Relaxed crystal structures

CoB2 (Pnma), relaxed in r2SCAN:
{"group": "Pnma", "cell": {"a": 5.951, "b": 2.968, "c": 5.525}, "sites": [["Co", "4c", 0.0903, 0.25, 0.1567], ["B", "4c", 0.2543, 0.25, 0.4752], ["B", "4c", 0.2149, 0.25, 0.8043]]}

TcCoB (Pnma), relaxed in r2SCAN:
{"group": "Pnma", "cell": {"a": 5.536, "b": 3.284, "c": 6.428}, "sites": [["Tc", "4c", 0.0272, 0.25, 0.1732], ["Co", "4c", 0.1444, 0.25, 0.5576], ["B", "4c", 0.2691, 0.25, 0.8765]]}
